Relaxed surfaces of Ta3Ni7Te2 (P-4m2)

Miller indices refer to the conventional cell with roughly a = 3.7 Å, c = 14.4 Å. A slab's termination, or an adsorbate's site, needn't be the most stable one. Unless it was free, the lattice is the bulk crystal's, which may come from another functional.

A (001) slab (7 Ni, 3 Ta and 2 Te atoms), relaxed in RPBE:
12
Lattice="3.6899 0 0 0 3.6899 0 0 0 26.3535" pbc="T T F"
Te 1.845 0 7.402
Ni 0 0 9.31
Ta 1.845 1.845 9.495
Ni 1.845 0 11.32
Ni 0 1.845 11.263
Ta 0 0 13.177
Ni 1.845 1.845 13.177
Ni 0 1.845 15.034
Ni 1.845 0 15.09
Ta 1.845 1.845 16.858
Ni 0 0 17.043
Te 0 1.845 18.952

A (001) slab with H added as an adsorbate (1 H, 14 Ni, 6 Ta and 4 Te atoms), relaxed in RPBE with the first 18 atoms held:
25
Lattice="3.6899 3.6899 0 -3.6899 3.6899 0 0 0 26.3535" pbc="T T F"
Te -1.845 3.69 6.152
Te 1.845 3.69 6.152
Ni 0 0 8.06
Ni 0 3.69 8.06
Ta -1.845 1.845 8.245
Ta 1.845 1.845 8.245
Ni 0 1.845 10.013
Ni 0 5.535 10.013
Ni -1.845 3.69 10.07
Ni 1.845 3.69 10.07
Ta 0 0 11.927
Ni -1.845 1.845 11.927
Ni 1.845 1.845 11.927
Ta 0 3.69 11.927
Ni 0 1.845 13.784
Ni -1.845 3.69 13.84
Ni 1.845 3.69 13.84
Ni 0 5.535 13.784
Ta 1.845 1.965 15.639
Ta 1.845 5.415 15.639
Ni -3.626 3.69 15.884
Ni -0.064 3.69 15.884
H -1.845 3.69 16.033
Te 0 1.845 17.751
Te 0 5.535 17.751

A (001) slab with S added as an adsorbate (14 Ni, 1 S, 6 Ta and 4 Te atoms), relaxed in RPBE with the first 18 atoms held:
25
Lattice="3.6899 3.6899 0 -3.6899 3.6899 0 0 0 26.3535" pbc="T T F"
Te -1.845 3.69 6.152
Te 1.845 3.69 6.152
Ni 0 0 8.06
Ni 0 3.69 8.06
Ta -1.845 1.845 8.245
Ta 1.845 1.845 8.245
Ni 0 1.845 10.013
Ni 0 5.535 10.013
Ni -1.845 3.69 10.07
Ni 1.845 3.69 10.07
Ta 0 0 11.927
Ni -1.845 1.845 11.927
Ni 1.845 1.845 11.927
Ta 0 3.69 11.927
Ni 0 1.845 13.784
Ni -1.845 3.69 13.84
Ni 1.845 3.69 13.84
Ni 0 5.535 13.784
Ni 3.595 3.69 15.417
Ni 0.114 3.69 15.683
Ta -1.798 1.86 15.805
Ta -1.798 5.52 15.805
S -2.687 3.69 17.202
Te 0.027 2.318 18.124
Te 0.027 5.061 18.124
